Relaxed surfaces of BiGaO3 (Pcca)

Miller indices refer to the conventional cell with roughly a = 5.4 Å, b = 5.2 Å, c = 9.9 Å. A slab's termination, or an adsorbate's site, needn't be the most stable one. Unless it was free, the lattice is the bulk crystal's, which may come from another functional.

A (001) slab (8 Bi, 8 Ga and 24 O atoms), relaxed in r2SCAN+rVV10:
40
Lattice="5.1079 0 0 0 5.3819 0 0 0 34.1324" pbc="T T F"
O 1.764 2.99 7.273
Bi 0.279 4.089 8.279
Ga 2.448 2.006 8.616
O 4.243 2.142 8.922
O 1.543 0.504 9.216
O 1.548 3.21 9.899
O 4.274 4.787 10.394
Bi 0.129 1.3 10.716
Ga 2.694 4.128 11.045
O 1.827 0.002 12.096
O 3.235 2.677 12.102
Ga 2.625 1.299 13.19
Bi 0.082 3.927 13.442
O 4.082 0.46 13.935
O 1.33 2.121 14.198
O 1.296 4.79 15.044
O 4.037 3.126 15.11
Bi 0.088 1.226 15.701
Ga 2.562 3.823 15.967
O 1.864 2.431 16.991
O 3.243 5.122 17.141
Ga 2.546 1.132 18.165
Bi 5.02 3.917 18.432
O 1.071 0.435 19.023
O 3.812 2.099 19.089
O 3.778 4.812 19.934
O 1.026 3.151 20.198
Bi 5.025 1.236 20.69
Ga 2.483 3.99 20.943
O 3.281 2.693 22.036
O 1.873 5.368 22.03
Ga 2.414 1.437 23.088
Bi 4.979 3.991 23.416
O 0.834 2.096 23.738
O 3.56 0.519 24.233
O 3.565 3.195 24.916
O 0.865 4.833 25.211
Ga 2.66 4.697 25.517
Bi 4.829 1.398 25.853
O 3.344 0.299 26.859

A (001) slab (12 Bi, 12 Ga and 36 O atoms), relaxed in r2SCAN+rVV10 with the first 22 atoms held:
60
Lattice="5.1079 0 0 0 5.3819 0 0 0 43.9686" pbc="T T F"
O 3.263 0 17.066
O 1.845 2.691 17.066
Ga 2.554 1.345 18.134
Bi 0 4.036 18.422
O 1.177 0.513 19.024
O 3.931 2.178 19.024
O 1.177 3.204 20.026
O 3.931 4.869 20.026
Bi 0 1.345 20.628
Ga 2.554 4.036 20.916
O 1.845 0 21.984
O 3.263 2.691 21.984
Ga 2.554 1.345 23.052
Bi 0 4.036 23.341
O 3.931 0.513 23.943
O 1.177 2.178 23.943
O 3.931 3.204 24.944
O 1.177 4.869 24.944
Bi 0 1.345 25.546
Ga 2.554 4.036 25.835
O 3.263 0 26.902
O 1.845 2.691 26.902
O 1.746 3.093 7.281
Bi 0.261 4.194 8.286
Ga 2.424 2.104 8.624
O 4.218 2.241 8.935
O 1.518 0.601 9.219
O 1.52 3.309 9.907
O 4.247 4.889 10.396
Bi 0.099 1.403 10.722
Ga 2.676 4.216 11.052
O 1.815 0.075 12.123
O 3.226 2.741 12.076
Ga 2.591 1.404 13.197
Bi 0.056 4.044 13.453
O 4.022 0.567 13.995
O 1.276 2.234 14.168
O 3.982 3.237 15.107
O 1.245 4.909 15.053
Bi 0.038 1.352 15.706
Ga 2.568 4.027 15.981
Ga 2.54 1.336 27.988
Bi 5.07 4.042 28.263
O 1.126 0.547 28.862
O 3.863 2.218 28.915
O 3.832 4.925 29.801
O 1.086 3.258 29.973
Bi 5.052 1.353 30.516
Ga 2.517 4.095 30.772
O 3.293 2.766 31.845
O 1.882 0.05 31.893
Ga 2.432 1.525 32.917
Bi 5.008 4.094 33.247
O 0.861 2.198 33.573
O 3.588 0.618 34.062
O 3.589 3.292 34.75
O 0.89 4.932 35.034
Ga 2.684 4.795 35.345
Bi 4.847 1.503 35.683
O 3.362 0.402 36.687
